Relaxed crystal structures

Ba2MnTeO6 (Fm-3m), relaxed in PBE:
{"group": "Fm-3m", "cell": {"a": 8.26}, "sites": [["Ba", "8c", 0.25, 0.25, 0.25], ["Mn", "4a", 0, 0, 0], ["Te", "4b", 0.5, 0.5, 0.5], ["O", "24e", 0.2556, 0, 0]]}

BaFe2O4 (I422), relaxed in PBE:
{"group": "I422", "cell": {"a": 6.782, "c": 4.886}, "sites": [["Ba", "2a", 0, 0, 0], ["Fe", "4c", 0, 0.5, 0], ["O", "8j", 0.1489, 0.6489, 0.25]]}
